Relaxed structures: I41md TaAs(103) on I41md NbP(103)

1 cell of TaAs(103) on 1 of NbP(103), with [010] along [010]; the film is strained by −2.6% and −3.0% in the plane and +2.1% along its normal. The learned potential PET-MAD placed the film on the substrate, for up to three pairs of terminations. DFT then relaxed up to 6 Å on each side of the interface, with the rest of the substrate held and the rest of the film rigid, and the same atoms of each slab alone.

The interface (10 As, 10 Nb, 10 P and 10 Ta atoms), relaxed in r2SCAN+rVV10:
40
Lattice="3.3343 0 0 -1.6672 7.5827 0 0 0 38.4" pbc="T T F"
P 0.002 0.336 7.156
Nb 1.668 2.211 7.243
Nb 1.669 5.545 7.649
P 0.002 3.816 8.018
Nb 1.668 0.129 9.249
Nb 1.668 3.344 9.947
P 1.666 5.91 10.014
P -0.001 1.522 10.593
Nb 0 5.497 11.849
Nb 1.667 1.156 12.476
P 1.667 3.689 12.48
P 1.666 6.926 13.12
Nb 0 3.303 14.357
P 1.665 1.488 14.976
Nb -0.001 6.519 15.006
P 1.666 4.7 15.651
Nb -0.001 1.106 16.816
Nb 0.001 4.374 17.528
P -0.002 6.894 17.5
P 1.664 2.57 18.157
As 0.011 0.586 19.418
Ta 0.007 6.331 20.004
As 0.012 3.809 20.105
Ta 1.677 2.003 20.82
As 1.677 5.983 21.983
As 0.012 1.584 22.748
Ta 0.008 4.15 22.698
Ta 0.009 7.325 23.424
As 1.677 3.734 24.658
Ta 0.009 1.913 25.336
As 1.675 6.931 25.374
Ta 0.008 5.113 26.053
As 1.676 1.541 27.332
As 1.675 4.609 27.949
Ta 1.676 7.224 27.956
Ta 0.009 2.772 29.009
As 0.01 6.691 29.885
Ta 1.676 4.887 30.415
Ta 0.01 0.728 30.819
As 1.679 2.583 31.302

The strained slab of I41md TaAs(103) alone (10 As and 10 Ta atoms), relaxed in r2SCAN+rVV10:
20
Lattice="3.3343 0 0 -1.6672 7.5827 0 0 0 25.6" pbc="T T F"
As 0.004 0.515 6.728
As 0.003 3.875 7.459
Ta 0.002 6.432 7.712
Ta 1.671 1.99 8.202
As 1.669 5.925 9.552
Ta 0.001 4.096 10.121
As 0.005 1.568 10.157
Ta 0.003 7.331 10.877
As 1.671 3.703 12.099
Ta 0.004 1.882 12.777
As 1.669 6.9 12.815
Ta 0.003 5.082 13.494
As 1.671 1.51 14.773
As 1.67 4.578 15.39
Ta 1.67 7.193 15.397
Ta 0.003 2.741 16.45
As 0.005 6.661 17.326
Ta 1.671 4.856 17.856
Ta 0.005 0.697 18.26
As 1.673 2.553 18.743
